Relaxed structures from a DFT study of interstitial H in amorphous Ga-Zn oxide (Ga:Zn = 5:1)

They can include metastable forms and reference structures, such as a clean host or a free molecule. Learned potentials proposed many of the starting structures, and made any amorphous part.

A periodic cell (Ga60HO102Zn12, charge +1), relaxed in r2SCAN:
175
Lattice="12.8936 0 0 0 12.8936 0 0 0 12.8936" pbc="T T T"
O 11.887 2.349 0.145
O 0.437 4.881 0.138
O 9.271 1.113 0.17
Ga 7.418 1.238 0.231
O 2.104 2.851 0.174
O 3.521 5.563 0.185
O 3.724 11.719 0.165
Zn 7.173 7.58 0.28
O 1.101 0.035 0.431
O 0.261 7.465 0.418
Ga 5.301 5.107 0.512
O 11.589 11.205 0.546
O 3.268 8.775 0.592
Ga 12.32 9.223 0.555
Zn 9.975 12.319 0.817
Ga 2.172 4.556 0.852
O 7.886 9.317 1.116
O 10.732 8.384 1.201
O 8.512 4.005 1.319
O 11.045 5.823 1.296
O 5.937 6.663 1.344
Zn 2.326 1.339 1.42
Ga 4.859 12.406 1.411
O 0.704 10.119 1.616
O 5.503 3.778 1.667
Ga 12.824 6.264 1.819
Ga 0.3 11.952 1.817
Ga 12.1 2.082 1.938
Ga 2.386 9.364 2.046
O 7.206 1.447 2.071
Ga 9.953 4.65 2.224
O 11.605 0.271 2.253
Ga 7.111 3.307 2.314
O 8.839 11.865 2.298
O 3.869 0.739 2.377
O 1.468 5.277 2.417
O 0.921 2.165 2.641
Ga 8.405 10.106 2.715
O 11.174 3.392 2.839
Ga 10.441 7.523 2.949
O 5.784 11.853 2.893
Ga 5.75 6.806 3.11
O 1.901 7.959 3.117
O 3.376 10.404 3.153
Ga 7.832 0.177 3.294
O 12.22 7.191 3.419
O 9.485 5.964 3.461
Ga 2.511 6.294 3.544
O 1.11 12.362 3.514
O 4.235 5.876 3.741
O 9.565 8.97 3.652
O 6.014 8.494 3.775
Zn 5.149 10.201 3.839
Ga 10.969 0.216 4.005
Ga 4.765 0.344 4.013
O 7.526 3.481 4.081
O 9.344 1.08 4.164
Ga 0.986 1.161 4.208
O 7.923 10.693 4.444
Zn 11.883 3.391 4.624
O 6.583 6.116 4.613
Ga 0.604 8.034 4.575
Zn 2.285 11.009 4.626
O 4.685 2.117 4.706
O 0.571 9.901 4.678
O 6.681 0.403 4.76
O 12.137 1.415 4.87
Zn 8.335 5.215 4.895
O 1.607 6.488 5.114
O 10.947 11.733 5.146
Ga 6.419 2.507 5.217
O 3.77 12.31 5.285
Ga 4.884 5.438 5.511
Ga 6.447 7.967 5.543
Ga 9.123 9.498 5.478
O 1.878 1.88 5.678
Ga 9.36 2.156 5.687
O 10.226 3.769 5.718
Ga 12.102 10.442 5.742
O 5.868 10.068 5.924
Ga 7.13 11.583 5.945
O 12.778 4.302 6.046
O 3.166 4.498 6.027
Ga 3.623 2.715 6.122
O 8.161 8.014 6.177
O 10.842 9.138 6.166
O 5.626 3.929 6.341
Ga 1.477 5.195 6.381
O 3.001 9.792 6.432
O 7.73 2.454 6.491
O 5.048 7.047 6.468
O 0.359 8.12 6.58
O 8.648 10.785 6.842
O 8.15 5.3 6.857
Ga 11.221 4.699 7.012
Zn 11.142 12.754 7.014
O 10.675 6.464 7.102
Ga 3.763 12.736 7.083
O 9.714 1.055 7.154
Ga 4.629 9.91 7.293
O 6.811 12.809 7.339
Ga 1.171 1.477 7.361
Ga 11.626 8.013 7.435
Ga 1.883 8.738 7.395
O 12.358 11.283 7.384
O 4.041 1.606 7.544
O 1.961 12.685 7.619
Ga 6.925 4.234 7.708
Ga 8.871 6.778 7.682
O 12.382 1.148 8.026
Ga 8.045 1.243 7.978
O 1.054 5.414 8.136
O 2.816 7.351 8.102
O 4.623 11.537 8.176
Ga 4.68 6.971 8.355
O 1.784 2.736 8.549
Ga 8.629 10.068 8.5
Ga 0.862 11.539 8.537
O 5.306 8.71 8.575
O 5.98 5.543 8.735
O 11.501 4.244 8.809
O 8.965 8.306 8.782
O 7.319 2.825 8.895
O 1.478 9.844 8.876
Ga 6.293 12.152 9.013
Ga 0.476 3.913 9.209
O 11.978 8.391 9.156
O 7.106 10.541 9.404
Zn 3.403 1.929 9.504
O 8.989 5.832 9.454
Ga 2.075 6.263 9.469
O 8.103 0.251 9.587
O 10.059 10.792 9.568
Ga 12.315 0.982 9.853
O 5.545 0.612 10.039
O 3.843 6.106 10.001
Ga 10.441 5.001 10.171
O 0.462 12.374 10.198
O 4.735 3.164 10.261
Ga 5.182 4.921 10.315
Ga 10.95 9.296 10.311
Ga 5.805 9.379 10.298
Ga 6.355 2.243 10.354
Ga 9.401 12.29 10.502
O 12.861 2.588 10.565
O 1.123 4.986 10.608
Zn 8.461 7.333 10.556
Ga 1.048 9.264 10.586
O 10.719 0.731 10.739
O 1.528 7.493 10.871
O 3.052 0.557 10.976
O 5.057 10.94 11.006
O 4.414 8.522 11.211
O 11.346 6.256 11.316
O 9.813 3.748 11.37
O 7.185 8.655 11.423
O 12.372 9.566 11.541
O 2.076 10.514 11.473
Ga 4.687 12.672 11.504
O 9.811 8.618 11.591
Ga 0.267 6.296 11.744
Ga 1.758 12.332 11.684
O 6.206 5.245 11.807
O 7.214 2.592 11.918
Ga 10.331 2.127 11.983
O 8.929 11.496 12.096
Ga 0.471 3.158 12.218
Zn 3.392 7.259 12.155
Ga 3.764 10.019 12.163
Zn 8.101 4.438 12.262
Ga 8.468 9.768 12.3
O 8.633 6.414 12.497
H 11.871 11.364 12.525
Ga 10.357 7.012 12.787
O 5.932 0.174 12.892

A periodic cell (Ga60HO102Zn12, charge +1), relaxed in HSE06:
175
Lattice="12.8936 0 0 0 12.8936 0 0 0 12.8936" pbc="T T T"
O 0.441 4.881 0.12
O 9.269 1.106 0.151
Ga 7.42 1.246 0.22
O 11.885 2.343 0.15
O 2.095 2.86 0.179
O 3.522 5.567 0.188
O 3.739 11.726 0.162
Zn 7.183 7.591 0.293
O 1.113 0.026 0.436
O 0.255 7.466 0.411
Ga 5.301 5.117 0.511
O 11.587 11.208 0.547
O 3.249 8.794 0.598
Ga 12.314 9.226 0.555
Ga 2.166 4.566 0.84
Zn 9.962 12.312 0.816
O 7.908 9.33 1.121
O 10.74 8.371 1.198
O 8.521 4.011 1.32
O 11.055 5.822 1.297
O 5.94 6.666 1.349
Zn 2.325 1.347 1.426
Ga 4.862 12.428 1.403
O 0.688 10.12 1.619
O 5.517 3.791 1.661
Ga 12.823 6.284 1.821
Ga 0.302 11.956 1.818
Ga 12.1 2.082 1.943
O 7.224 1.457 2.06
Ga 2.361 9.361 2.052
Ga 9.962 4.653 2.222
O 11.614 0.274 2.258
Ga 7.117 3.315 2.306
O 8.848 11.876 2.323
O 3.878 0.752 2.377
O 1.462 5.287 2.4
O 0.918 2.164 2.646
Ga 8.421 10.113 2.722
O 11.177 3.395 2.835
Ga 10.442 7.523 2.948
O 5.752 11.841 2.884
Ga 5.729 6.803 3.111
O 1.875 7.95 3.111
O 3.347 10.379 3.169
Ga 7.862 0.216 3.297
O 12.215 7.194 3.421
O 9.487 5.966 3.452
Ga 2.494 6.293 3.542
O 1.103 12.366 3.514
O 9.578 8.971 3.649
O 4.216 5.883 3.742
O 5.98 8.482 3.782
Zn 5.135 10.189 3.805
Ga 10.979 0.223 4.005
Ga 4.776 0.328 4.009
O 7.518 3.486 4.072
O 9.361 1.097 4.169
Ga 0.985 1.161 4.207
O 7.91 10.649 4.446
Zn 11.88 3.394 4.627
O 6.558 6.114 4.609
Ga 0.596 8.034 4.581
Zn 2.275 11.008 4.635
O 6.694 0.375 4.741
O 4.699 2.097 4.714
O 0.558 9.896 4.7
O 12.142 1.423 4.862
Zn 8.313 5.239 4.887
O 1.602 6.49 5.113
Ga 6.418 2.523 5.211
O 10.963 11.754 5.154
O 3.773 12.31 5.284
Ga 4.878 5.44 5.508
Ga 6.424 7.984 5.548
Ga 9.11 9.464 5.478
O 1.875 1.87 5.682
Ga 9.363 2.163 5.697
O 10.24 3.761 5.734
Ga 12.088 10.444 5.753
O 5.866 10.041 5.941
Ga 7.131 11.556 5.935
O 12.778 4.322 6.039
O 3.165 4.484 6.006
Ga 3.62 2.704 6.107
O 8.148 7.987 6.156
O 10.836 9.137 6.167
O 5.624 3.932 6.334
Ga 1.483 5.192 6.373
O 7.724 2.436 6.475
O 5.045 7.04 6.476
O 2.993 9.799 6.465
O 0.356 8.114 6.587
O 8.635 10.751 6.838
O 8.146 5.289 6.857
Ga 11.23 4.704 7.013
Zn 11.157 12.773 7.006
O 10.668 6.461 7.103
Ga 3.757 12.73 7.078
O 9.719 1.066 7.157
Ga 4.626 9.908 7.307
O 6.829 12.79 7.327
Ga 1.189 1.469 7.372
Ga 11.619 8.008 7.429
Ga 1.87 8.743 7.41
O 12.358 11.286 7.39
O 4.018 1.601 7.535
O 1.961 12.675 7.623
Ga 6.916 4.235 7.705
Ga 8.865 6.762 7.686
O 12.399 1.143 8.034
Ga 8.046 1.233 7.965
O 1.093 5.397 8.131
O 2.812 7.367 8.117
O 4.633 11.544 8.164
Ga 4.676 6.973 8.359
Ga 8.615 10.056 8.501
Ga 0.855 11.544 8.544
O 1.778 2.724 8.567
O 5.291 8.711 8.594
O 5.978 5.538 8.733
O 11.519 4.257 8.807
O 8.91 8.29 8.773
O 7.315 2.815 8.873
O 1.442 9.842 8.888
Ga 6.299 12.152 8.999
Ga 0.487 3.92 9.212
O 11.939 8.378 9.151
O 7.098 10.543 9.402
Zn 3.408 1.939 9.508
O 9.003 5.827 9.455
Ga 2.081 6.269 9.471
O 8.114 0.246 9.573
O 10.043 10.779 9.569
Ga 12.325 0.991 9.858
O 5.565 0.605 10.04
O 3.85 6.104 9.987
O 4.752 3.167 10.25
Ga 10.449 4.995 10.17
O 0.479 12.39 10.202
Ga 6.364 2.241 10.34
Ga 5.185 4.923 10.313
Ga 10.956 9.304 10.314
Ga 5.808 9.382 10.31
Ga 9.404 12.289 10.494
O 12.861 2.598 10.572
O 1.122 5.007 10.596
Zn 8.472 7.336 10.557
Ga 1.06 9.271 10.605
O 10.725 0.729 10.731
O 1.529 7.499 10.876
O 3.069 0.56 10.983
O 5.05 10.939 11.005
O 4.437 8.524 11.249
O 11.345 6.249 11.32
O 9.824 3.74 11.364
O 7.193 8.667 11.431
O 12.377 9.575 11.541
O 2.089 10.524 11.472
Ga 4.7 12.67 11.499
O 9.819 8.62 11.589
Ga 0.264 6.299 11.739
Ga 1.776 12.339 11.687
O 6.201 5.235 11.807
O 7.22 2.589 11.902
Ga 10.337 2.12 11.976
O 8.942 11.489 12.086
Ga 0.464 3.154 12.228
Zn 3.381 7.278 12.178
Ga 3.77 10.027 12.172
Zn 8.11 4.438 12.26
Ga 8.479 9.766 12.299
O 8.637 6.421 12.498
H 11.869 11.366 12.532
Ga 10.361 7.005 12.787
O 5.938 0.182 12.889

A periodic cell (Ga60HO102Zn12, charge -1), relaxed in r2SCAN:
175
Lattice="12.8936 0 0 0 12.8936 0 0 0 12.8936" pbc="T T T"
O 6.037 0.122 0.086
O 3.497 5.536 0.093
O 9.371 1.107 0.184
O 11.934 2.313 0.244
O 0.358 5.094 0.187
O 3.738 11.722 0.246
Ga 7.534 1.202 0.28
O 2.05 2.783 0.299
Zn 7.182 7.601 0.315
O 0.185 7.635 0.391
Ga 5.262 5.116 0.531
O 3.387 8.789 0.586
Ga 12.297 9.42 0.588
Ga 2.034 4.577 0.665
Zn 10.147 12.293 0.791
O 1.283 0.095 0.872
O 11.644 11.149 0.974
O 7.866 9.351 1.097
O 10.673 8.452 1.192
O 10.985 5.919 1.34
O 8.516 4.026 1.366
O 5.896 6.69 1.351
Ga 4.884 12.433 1.476
O 0.888 10.126 1.61
O 5.515 3.827 1.725
Ga 12.861 6.281 1.702
Zn 2.331 1.47 1.814
Ga 12.14 2.141 2.036
Ga 0.225 11.884 1.955
O 7.217 1.456 2.093
Ga 2.496 9.359 2.066
O 8.807 11.91 2.193
O 11.611 0.404 2.34
Ga 7.118 3.3 2.345
Ga 9.961 4.688 2.253
O 1.518 5.237 2.361
O 3.954 0.769 2.492
Ga 8.517 10.147 2.658
O 11.165 3.433 2.902
Ga 10.475 7.516 2.886
O 5.855 11.871 2.927
O 0.866 2.228 2.981
Ga 5.75 6.762 3.128
O 2.052 7.92 3.125
O 3.467 10.423 3.198
Ga 7.708 0.068 3.273
O 12.271 7.197 3.352
O 9.511 5.973 3.511
Ga 2.544 6.201 3.493
O 9.499 8.905 3.631
O 1.004 12.307 3.736
O 4.268 5.806 3.785
O 5.999 8.435 3.845
Zn 5.238 10.197 3.902
Ga 10.806 0.127 3.955
Ga 4.754 0.354 4.135
O 7.534 3.456 4.121
O 9.227 1.025 4.188
O 7.928 10.783 4.383
Ga 0.845 1.076 4.457
Ga 0.668 7.962 4.519
O 6.627 6.05 4.609
O 0.65 9.8 4.645
O 10.775 11.358 4.572
Zn 11.889 3.381 4.663
Zn 2.313 10.98 4.654
O 6.619 0.455 4.795
O 4.652 2.153 4.785
Zn 8.41 5.181 4.923
O 11.943 1.272 5.066
O 1.618 6.397 5.059
Ga 6.415 2.506 5.267
Ga 9.178 9.58 5.413
O 3.696 12.376 5.388
Ga 6.553 7.803 5.525
Ga 12.075 10.483 5.457
Ga 9.334 2.181 5.631
Ga 4.878 5.391 5.55
O 10.207 3.8 5.72
O 1.806 1.873 5.862
O 5.857 10.229 5.894
Ga 7.158 11.628 5.944
O 12.767 4.291 6.075
O 3.168 4.483 6.099
O 10.893 9.2 6.142
Ga 3.594 2.701 6.191
O 8.219 8.065 6.163
O 5.647 3.925 6.413
Ga 1.464 5.198 6.404
O 7.75 2.484 6.525
O 5.105 7.005 6.481
O 3.033 9.825 6.455
O 0.414 8.021 6.561
O 8.661 10.805 6.812
Zn 11.435 0.285 6.882
O 8.155 5.345 6.868
O 12.525 11.595 6.855
Ga 11.217 4.732 7.029
O 10.677 6.501 7.048
O 9.779 1.109 7.106
Ga 3.728 12.714 7.208
Ga 4.682 9.944 7.28
O 6.877 12.872 7.336
Ga 11.658 8.042 7.37
Ga 1.89 8.749 7.372
Ga 1.372 1.533 7.647
O 3.936 1.612 7.647
Ga 6.976 4.257 7.748
Ga 8.903 6.808 7.698
O 2.001 12.69 7.939
Ga 8.143 1.278 7.989
O 2.858 7.389 8.086
O 12.513 1.303 8.163
O 1.097 5.407 8.162
O 4.696 11.546 8.229
Ga 4.721 6.991 8.363
Ga 0.654 11.5 8.38
O 5.37 8.729 8.539
Ga 8.657 10.088 8.473
O 11.503 4.351 8.82
O 6.049 5.576 8.772
O 8.884 8.32 8.784
O 1.381 9.859 8.807
O 1.839 2.787 8.89
O 7.421 2.858 8.934
Ga 6.394 12.195 8.996
O 11.91 8.42 9.099
Ga 0.463 4.015 9.377
O 7.138 10.565 9.4
O 9.011 5.851 9.461
Ga 2.096 6.357 9.473
O 10.082 10.811 9.524
O 8.18 0.254 9.563
H 12.662 11.913 9.61
Zn 3.456 1.952 9.732
Ga 12.37 1.066 9.965
O 3.886 6.131 9.969
O 5.664 0.63 10.058
Ga 10.456 5.029 10.225
O 4.847 3.197 10.291
Ga 5.228 4.965 10.339
Ga 5.829 9.397 10.283
Ga 10.99 9.352 10.319
Ga 6.458 2.272 10.391
Ga 9.48 12.303 10.498
O 1.193 5.172 10.639
Zn 8.472 7.355 10.56
Ga 1.084 9.42 10.61
O 10.71 0.796 10.71
O 12.578 2.845 10.662
O 1.561 7.64 10.864
O 4.344 8.574 11.093
O 5.17 10.935 11.129
O 3.288 0.647 11.226
O 0.676 0.591 11.277
O 11.331 6.34 11.308
O 9.795 3.789 11.425
O 7.167 8.662 11.428
O 2.132 10.693 11.44
O 12.385 9.692 11.511
Ga 4.879 12.687 11.549
O 9.803 8.666 11.557
Ga 0.261 6.413 11.748
O 6.223 5.256 11.855
Ga 10.413 2.183 12.008
O 7.249 2.575 11.992
Zn 3.393 7.289 12.118
Ga 3.785 10.044 12.149
O 8.976 11.512 12.078
Ga 2.021 12.447 12.126
Ga 0.625 2.245 12.168
Zn 8.116 4.468 12.318
Ga 8.464 9.799 12.287
O 8.635 6.458 12.51
Ga 10.363 7.095 12.787

A periodic cell (Ga60HO102Zn12, charge -1), relaxed in HSE06:
175
Lattice="12.8936 0 0 0 12.8936 0 0 0 12.8936" pbc="T T T"
O 6.043 0.13 0.08
O 3.499 5.539 0.099
O 9.366 1.106 0.168
O 11.936 2.312 0.242
O 0.372 5.112 0.186
O 3.755 11.727 0.243
Ga 7.535 1.215 0.269
O 2.042 2.793 0.296
Zn 7.189 7.616 0.326
O 0.182 7.641 0.388
Ga 5.264 5.128 0.529
O 3.376 8.804 0.593
Ga 12.295 9.424 0.591
Ga 2.036 4.583 0.668
Zn 10.137 12.29 0.795
O 1.292 0.087 0.864
O 11.646 11.153 0.975
O 7.887 9.362 1.105
O 10.684 8.443 1.193
O 10.992 5.919 1.342
O 8.524 4.033 1.371
O 5.898 6.697 1.355
Ga 4.894 12.447 1.47
O 0.88 10.126 1.615
O 5.529 3.847 1.722
Ga 12.864 6.293 1.699
Zn 2.333 1.469 1.805
Ga 0.227 11.887 1.947
Ga 12.141 2.145 2.035
O 7.225 1.469 2.08
Ga 2.484 9.358 2.072
O 8.808 11.916 2.218
O 11.614 0.412 2.337
Ga 7.124 3.311 2.342
Ga 9.971 4.691 2.254
O 1.518 5.247 2.357
O 3.962 0.777 2.486
Ga 8.525 10.152 2.673
O 11.173 3.438 2.898
Ga 10.481 7.516 2.888
O 5.841 11.876 2.927
O 0.867 2.221 2.974
Ga 5.73 6.764 3.128
O 2.039 7.918 3.127
O 3.457 10.403 3.209
Ga 7.721 0.102 3.27
O 12.273 7.198 3.35
O 9.519 5.971 3.509
Ga 2.531 6.205 3.501
O 9.509 8.902 3.629
O 0.998 12.312 3.726
O 4.254 5.814 3.788
Ga 10.81 0.136 3.949
O 5.974 8.422 3.862
Zn 5.232 10.195 3.908
Ga 4.763 0.342 4.126
O 7.527 3.456 4.116
O 9.238 1.042 4.185
Ga 0.841 1.075 4.447
O 7.924 10.745 4.393
Ga 0.662 7.966 4.522
O 6.61 6.042 4.598
Zn 2.301 10.981 4.648
O 10.782 11.377 4.574
Zn 11.882 3.379 4.67
O 0.636 9.799 4.661
O 6.631 0.447 4.785
O 4.662 2.137 4.787
Zn 8.399 5.188 4.918
O 11.946 1.276 5.059
O 1.615 6.405 5.066
Ga 6.415 2.507 5.263
Ga 9.159 9.543 5.419
O 3.695 12.381 5.377
Ga 4.868 5.381 5.546
Ga 6.543 7.775 5.523
Ga 12.057 10.483 5.461
Ga 9.333 2.182 5.639
O 10.215 3.791 5.735
O 1.795 1.865 5.859
O 5.843 10.243 5.9
Ga 7.163 11.611 5.943
O 12.765 4.31 6.069
O 3.163 4.465 6.072
O 10.884 9.191 6.133
Ga 3.578 2.684 6.165
O 8.205 8.04 6.155
O 5.647 3.924 6.405
Ga 1.468 5.193 6.397
O 7.745 2.473 6.517
O 5.104 6.985 6.487
O 3.028 9.831 6.482
O 0.412 8.024 6.568
O 8.649 10.773 6.815
Zn 11.442 0.295 6.882
O 8.151 5.34 6.87
O 12.501 11.581 6.868
Ga 11.223 4.735 7.031
O 9.778 1.111 7.104
O 10.674 6.498 7.058
Ga 3.717 12.705 7.194
Ga 4.681 9.949 7.289
O 6.895 12.86 7.33
Ga 11.653 8.043 7.364
Ga 1.885 8.752 7.384
O 3.899 1.605 7.63
Ga 1.388 1.522 7.651
Ga 6.965 4.256 7.742
Ga 8.903 6.791 7.711
O 1.993 12.672 7.922
Ga 8.145 1.272 7.984
O 2.856 7.398 8.097
O 12.53 1.287 8.169
O 1.135 5.385 8.159
O 4.7 11.558 8.218
Ga 4.718 6.993 8.365
Ga 0.643 11.498 8.378
O 5.354 8.733 8.549
Ga 8.646 10.079 8.482
O 11.52 4.361 8.82
O 6.045 5.571 8.77
O 8.835 8.307 8.779
O 1.355 9.855 8.815
O 1.831 2.769 8.903
O 7.416 2.852 8.918
Ga 6.393 12.197 8.985
O 11.874 8.418 9.091
Ga 0.473 4.015 9.377
O 7.128 10.569 9.396
O 9.028 5.85 9.468
Ga 2.102 6.357 9.475
O 10.067 10.803 9.531
O 8.188 0.255 9.557
H 12.664 11.908 9.626
Zn 3.459 1.964 9.738
Ga 12.377 1.072 9.968
O 3.891 6.128 9.959
O 5.679 0.626 10.061
Ga 10.468 5.025 10.226
O 4.858 3.2 10.28
Ga 5.231 4.967 10.337
Ga 5.832 9.401 10.292
Ga 10.996 9.362 10.323
Ga 6.463 2.271 10.379
Ga 9.481 12.305 10.496
O 1.181 5.187 10.632
Zn 8.485 7.361 10.567
Ga 1.092 9.426 10.619
O 10.72 0.791 10.711
O 12.584 2.845 10.662
O 1.563 7.644 10.867
O 4.368 8.573 11.125
O 5.161 10.938 11.122
O 3.299 0.646 11.226
O 0.687 0.598 11.274
O 11.332 6.335 11.316
O 9.805 3.784 11.421
O 7.177 8.68 11.437
O 2.141 10.696 11.445
O 12.392 9.694 11.51
Ga 4.886 12.686 11.546
O 9.813 8.67 11.559
Ga 0.26 6.421 11.747
O 6.219 5.249 11.854
Ga 10.419 2.179 12.004
O 7.252 2.577 11.977
Zn 3.381 7.304 12.138
O 8.99 11.508 12.074
Ga 2.03 12.452 12.118
Ga 0.623 2.245 12.167
Ga 3.791 10.05 12.155
Zn 8.126 4.471 12.319
Ga 8.477 9.8 12.292
O 8.639 6.469 12.512
Ga 10.369 7.093 12.79

A periodic cell (Ga60O102Zn12), relaxed in r2SCAN:
174
Lattice="12.8936 0 0 0 12.8936 0 0 0 12.8936" pbc="T T T"
O 5.986 0.154 0.066
O 3.453 5.523 0.087
O 9.318 1.102 0.19
O 11.912 2.26 0.203
O 2.017 2.761 0.224
O 0.314 5.102 0.189
O 3.687 11.74 0.228
Ga 7.48 1.232 0.259
Zn 7.158 7.594 0.314
O 0.149 7.649 0.383
Ga 5.22 5.111 0.516
Ga 1.983 4.547 0.633
O 3.378 8.791 0.599
Ga 12.254 9.433 0.583
O 1.221 0.169 0.758
Zn 10.088 12.293 0.793
O 11.591 11.163 0.984
O 7.854 9.361 1.123
O 10.64 8.469 1.179
O 8.487 4.037 1.343
O 10.953 5.94 1.332
O 5.875 6.675 1.339
Ga 4.845 12.453 1.448
O 0.874 10.184 1.541
Zn 2.336 1.497 1.749
O 5.465 3.796 1.68
Ga 12.84 6.282 1.695
Ga 0.194 11.941 1.874
Ga 12.134 2.194 2.002
Ga 2.43 9.344 2.039
O 7.186 1.483 2.08
Ga 9.918 4.716 2.238
O 11.613 0.438 2.324
Ga 7.078 3.338 2.319
O 8.85 11.922 2.307
O 1.487 5.207 2.353
O 3.913 0.773 2.482
Ga 8.48 10.145 2.692
O 0.882 2.276 2.905
O 11.162 3.485 2.864
Ga 10.451 7.535 2.87
O 5.774 11.859 2.908
O 1.964 7.883 3.046
Ga 5.726 6.781 3.113
O 3.388 10.367 3.22
Ga 7.805 0.203 3.281
O 12.232 7.163 3.351
O 9.451 6.013 3.485
Ga 2.51 6.185 3.474
O 9.609 8.998 3.652
O 0.983 12.392 3.666
O 4.242 5.829 3.76
O 5.973 8.465 3.79
Zn 5.192 10.198 3.826
Ga 10.865 0.243 3.963
Ga 4.789 0.337 4.093
O 7.49 3.519 4.086
O 9.281 1.149 4.153
Ga 0.859 1.172 4.405
O 7.858 10.651 4.422
Ga 0.63 7.961 4.466
O 0.577 9.809 4.534
Zn 2.215 11.105 4.51
Zn 11.876 3.455 4.632
O 6.578 6.113 4.621
O 6.673 0.398 4.768
O 4.683 2.121 4.782
Zn 8.352 5.244 4.91
O 11.992 1.398 5.043
O 10.833 11.708 5.039
O 1.649 6.465 5.079
Ga 6.42 2.556 5.244
O 3.775 12.35 5.394
Ga 4.879 5.44 5.526
Ga 6.457 7.931 5.528
Ga 9.105 9.511 5.456
Ga 12.075 10.452 5.488
Ga 9.393 2.192 5.685
O 10.217 3.823 5.729
O 1.851 1.848 5.851
O 5.761 10.104 5.92
Ga 7.098 11.58 5.923
O 12.772 4.341 6.053
O 3.162 4.51 6.06
Ga 3.619 2.745 6.174
O 8.16 8.021 6.154
O 10.837 9.249 6.186
O 5.639 3.956 6.379
Ga 1.47 5.223 6.399
O 7.753 2.46 6.49
O 5.05 7.056 6.476
O 0.319 8.044 6.519
O 2.759 10.031 6.74
Zn 11.386 0.043 6.793
O 8.575 10.771 6.83
O 12.804 11.485 6.843
O 8.138 5.313 6.86
Ga 11.223 4.748 7.028
O 10.632 6.5 7.036
O 9.789 1.058 7.115
Ga 3.974 12.872 7.168
Ga 4.599 9.975 7.343
O 6.791 12.844 7.31
Ga 11.58 8.044 7.385
Ga 1.78 8.57 7.441
Ga 1.294 1.469 7.592
O 4.106 1.737 7.639
Ga 6.953 4.238 7.737
Ga 8.858 6.772 7.706
Ga 1.452 11.195 7.738
Ga 8.113 1.238 7.942
O 2.234 12.785 7.966
O 12.488 1.038 8.121
O 2.855 7.302 8.053
O 1.087 5.411 8.166
O 4.695 11.571 8.25
Ga 4.729 6.976 8.362
Ga 8.634 10.069 8.492
O 5.281 8.745 8.569
O 1.784 2.745 8.799
O 11.501 4.329 8.815
O 6.038 5.568 8.762
O 8.851 8.297 8.776
O 7.387 2.821 8.898
O 1.302 9.761 8.854
Ga 6.415 12.174 9.021
O 11.864 8.338 9.119
Ga 0.464 4.004 9.369
O 7.124 10.533 9.432
O 8.162 0.196 9.506
O 8.988 5.83 9.462
Ga 2.1 6.314 9.505
O 10.088 10.806 9.506
Zn 3.42 1.963 9.675
Ga 12.284 1.108 9.909
O 3.89 6.14 9.971
O 5.654 0.619 10.054
Ga 10.445 5.02 10.217
O 4.808 3.197 10.282
Ga 5.217 4.958 10.338
Ga 10.977 9.338 10.308
Ga 5.81 9.389 10.315
Ga 6.419 2.273 10.363
Ga 9.454 12.283 10.49
O 12.61 2.801 10.642
Zn 8.459 7.344 10.565
O 10.65 0.804 10.688
O 1.188 5.137 10.653
Ga 1.052 9.401 10.654
O 1.539 7.616 10.867
O 0.579 0.437 11.148
O 4.34 8.559 11.128
O 5.148 10.939 11.139
O 3.233 0.65 11.175
O 11.311 6.333 11.298
O 9.784 3.785 11.42
O 2.136 10.662 11.42
O 7.154 8.657 11.45
O 9.787 8.665 11.549
O 12.351 9.724 11.51
Ga 4.83 12.698 11.526
Ga 0.236 6.402 11.744
O 6.202 5.259 11.85
Ga 10.363 2.172 12.013
O 7.237 2.586 11.95
Ga 1.988 12.414 12.048
Ga 0.609 2.068 12.148
Zn 3.378 7.284 12.149
O 8.95 11.506 12.078
Ga 3.78 10.041 12.164
Zn 8.096 4.48 12.296
Ga 8.457 9.787 12.305
O 8.617 6.463 12.499
Ga 10.348 7.095 12.778
